Relaxed crystal structures

ScAlSe3 (Ama2), relaxed in HSE06+D3:
{"group": "Ama2", "cell": {"a": 3.829, "b": 20.63, "c": 6.289}, "sites": [["Sc", "4b", 0.25, 0.1687, 0], ["Al", "4b", 0.25, 0.3763, 0.0668], ["Se", "4b", 0.25, 0.0713, 0.7175], ["Se", "4b", 0.25, 0.2742, 0.2529], ["Se", "4b", 0.25, 0.3939, 0.7006]]}

InAlSe3 (Cmc21), relaxed in HSE06+D3:
{"group": "Cmc2_1", "cell": {"a": 3.894, "b": 19.777, "c": 6.365}, "sites": [["In", "4a", 0, 0.1636, 0], ["Al", "4a", 0, 0.384, 0.0628], ["Se", "4a", 0, 0.0609, 0.7047], ["Se", "4a", 0, 0.2778, 0.2477], ["Se", "4a", 0, 0.4005, 0.698]]}

GaAlSe3 (Cmc21), relaxed in HSE06+D3:
{"group": "Cmc2_1", "cell": {"a": 3.748, "b": 19.01, "c": 6.124}, "sites": [["Al", "4a", 0, 0.1683, 0], ["Ga", "4a", 0, 0.3808, 0.0634], ["Se", "4a", 0, 0.0636, 0.7344], ["Se", "4a", 0, 0.2716, 0.2697], ["Se", "4a", 0, 0.3941, 0.6835]]}

YGaSe3 (Cmc21), relaxed in HSE06+D3:
{"group": "Cmc2_1", "cell": {"a": 3.959, "b": 20.35, "c": 6.513}, "sites": [["Y", "4a", 0, 0.1643, 0], ["Ga", "4a", 0, 0.3908, 0.0723], ["Se", "4a", 0, 0.0565, 0.7182], ["Se", "4a", 0, 0.2818, 0.234], ["Se", "4a", 0, 0.4014, 0.7134]]}

ZnHfSe3 (Cmc21), relaxed in HSE06+D3:
{"group": "Cmc2_1", "cell": {"a": 3.821, "b": 19.402, "c": 6.313}, "sites": [["Hf", "4a", 0, 0.1591, 0], ["Zn", "4a", 0, 0.3821, 0.1059], ["Se", "4a", 0, 0.0562, 0.7512], ["Se", "4a", 0, 0.2687, 0.2973], ["Se", "4a", 0, 0.3943, 0.7289]]}

Zn2P2Se6 (R-3), relaxed in HSE06+D3:
{"group": "R-3", "cell": {"a": 6.212, "c": 19.373}, "sites": [["Zn", "6c", 0, 0, 0.1684], ["P", "6c", 0, 0, 0.4433], ["Se", "18f", 0.3293, 0.0032, 0.0804]]}

GaSiSe3 (R-3), relaxed in HSE06+D3:
{"group": "R-3", "cell": {"a": 6.24, "c": 19.243}, "sites": [["Ga", "6c", 0, 0, 0.1667], ["Si", "6c", 0, 0, 0.4417], ["Se", "18f", 0.3345, 0.02, 0.0808]]}

GaAlSe3 (Cmc21), relaxed in r2SCAN:
{"group": "Cmc2_1", "cell": {"a": 3.792, "b": 20.174, "c": 6.213}, "sites": [["Al", "4a", 0, 0.1713, 0], ["Ga", "4a", 0, 0.376, 0.0625], ["Se", "4a", 0, 0.0717, 0.7312], ["Se", "4a", 0, 0.2722, 0.266], ["Se", "4a", 0, 0.3876, 0.6847]]}

Cd2P2Se6 (R-3), relaxed in HSE06+D3:
{"group": "R-3", "cell": {"a": 6.451, "c": 19.501}, "sites": [["Cd", "6c", 0, 0, 0.1762], ["P", "6c", 0, 0, 0.4427], ["Se", "18f", 0.3124, -0.0212, 0.0766]]}

Mg2P2Se6 (R-3), relaxed in HSE06+D3:
{"group": "R-3", "cell": {"a": 6.304, "c": 19.552}, "sites": [["Mg", "6c", 0, 0, 0.1683], ["P", "6c", 0, 0, 0.4438], ["Se", "18f", 0.328, -0.0037, 0.0796]]}
